Relaxed crystal structures

NaLiMnTe2 (P3m1), relaxed in r2SCAN:
{"group": "P3m1", "cell": {"a": 4.548, "c": 7.593}, "sites": [["Na", "1a", 0, 0, 0], ["Te", "1b", "1/3", "2/3", 0.2345], ["Te", "1c", "2/3", "1/3", 0.716], ["Mn", "1b", "1/3", "2/3", 0.5895], ["Li", "1c", "2/3", "1/3", 0.3348]]}

NaLiMnO2 (P3m1), relaxed in r2SCAN:
{"group": "P3m1", "cell": {"a": 3.281, "c": 5.972}, "sites": [["Na", "1a", 0, 0, 0], ["O", "1b", "1/3", "2/3", 0.2622], ["O", "1c", "2/3", "1/3", 0.7348], ["Mn", "1b", "1/3", "2/3", 0.6009], ["Li", "1c", "2/3", "1/3", 0.2944]]}

RbLiMnO2 (I-4m2), relaxed in r2SCAN:
{"group": "I-4m2", "cell": {"a": 3.573, "c": 11.59}, "sites": [["Rb", "2a", 0, 0, 0], ["Mn", "2c", 0, 0.5, 0.25], ["Li", "2d", 0, 0.5, 0.75], ["O", "4e", 0, 0, 0.3304]]}

Li2Mn2O3 (I-4m2), relaxed in r2SCAN:
{"group": "I-4m2", "cell": {"a": 3.184, "c": 14.707}, "sites": [["Li", "2c", 0, 0.5, 0.25], ["Li", "2d", 0, 0.5, 0.75], ["Mn", "4f", 0, 0.5, 0.084], ["O", "2a", 0, 0, 0], ["O", "4e", 0, 0, 0.3249]]}

Li2Mn3O4 (P-4), relaxed in r2SCAN:
{"group": "P-4", "cell": {"a": 4.783, "c": 4.454}, "sites": [["Li", "1a", 0, 0, 0], ["Li", "1b", 0, 0, 0.5], ["Mn", "1c", 0.5, 0.5, 0], ["Mn", "2g", 0, 0.5, 0.4719], ["O", "4h", 0.2298, 0.2443, 0.7431]]}

RbLiMnO2 (P3m1), relaxed in r2SCAN:
{"group": "P3m1", "cell": {"a": 3.463, "c": 6.78}, "sites": [["Rb", "1a", 0, 0, 0], ["O", "1b", "1/3", "2/3", 0.293], ["O", "1c", "2/3", "1/3", 0.666], ["Mn", "1b", "1/3", "2/3", 0.5882], ["Li", "1c", "2/3", "1/3", 0.3434]]}

NaLiMnO2 (P-4m2), relaxed in r2SCAN:
{"group": "P-4m2", "cell": {"a": 3.554, "c": 5.169}, "sites": [["Mn", "1a", 0, 0, 0], ["Li", "1b", 0.5, 0.5, 0], ["Na", "1c", 0.5, 0.5, 0.5], ["O", "2g", 0, 0.5, 0.1828]]}

RbLiMnO2 (P-4m2), relaxed in r2SCAN:
{"group": "P-4m2", "cell": {"a": 3.674, "c": 6.003}, "sites": [["Mn", "1a", 0, 0, 0], ["Li", "1b", 0.5, 0.5, 0], ["Rb", "1c", 0.5, 0.5, 0.5], ["O", "2g", 0, 0.5, 0.1396]]}

RbLiMnO2 (Amm2), relaxed in PBEsol:
{"group": "Amm2", "cell": {"a": 3.71, "b": 3.431, "c": 11.433}, "sites": [["Rb", "2a", 0, 0, 0], ["Li", "2a", 0, 0, 0.28], ["Mn", "2b", 0.5, 0, 0.7432], ["O", "2a", 0, 0, 0.7023], ["O", "2b", 0.5, 0, 0.3432]]}

NaLiMnO2 (Amm2), relaxed in PBEsol:
{"group": "Amm2", "cell": {"a": 3.686, "b": 3.241, "c": 10.075}, "sites": [["Na", "2a", 0, 0, 0], ["Li", "2a", 0, 0, 0.279], ["Mn", "2b", 0.5, 0, 0.7215], ["O", "2a", 0, 0, 0.6745], ["O", "2b", 0.5, 0, 0.3457]]}

NaLiMnO2 (I212121), relaxed in PBEsol:
{"group": "I2_12_12_1", "cell": {"a": 4.866, "b": 5.846, "c": 7.977}, "sites": [["Mn", "4c", 0, 0.25, 0.1195], ["O", "4a", 0.7953, 0, 0.25], ["Li", "4a", 0.4095, 0, 0.25], ["O", "4b", 0.25, 0.0342, 0], ["Na", "4b", 0.25, 0.6532, 0]]}

RbLiMnO2 (C2/m), relaxed in r2SCAN:
{"group": "C2/m", "cell": {"a": 14.847, "b": 3.438, "c": 5.999, "beta": 113.87}, "sites": [["Rb", "4i", 0.2474, 0, 0.7553], ["Li", "4i", 0.5609, 0, 0.7164], ["Mn", "4i", 0.0591, 0, 0.2272], ["O", "4i", 0.0921, 0, 0.925], ["O", "4i", 0.5935, 0, 0.4252]]}

RbLiMnO2 (Amm2), relaxed in r2SCAN:
{"group": "Amm2", "cell": {"a": 3.758, "b": 3.479, "c": 11.536}, "sites": [["Rb", "2a", 0, 0, 0], ["Li", "2a", 0, 0, 0.2792], ["Mn", "2b", 0.5, 0, 0.7467], ["O", "2a", 0, 0, 0.701], ["O", "2b", 0.5, 0, 0.3457]]}
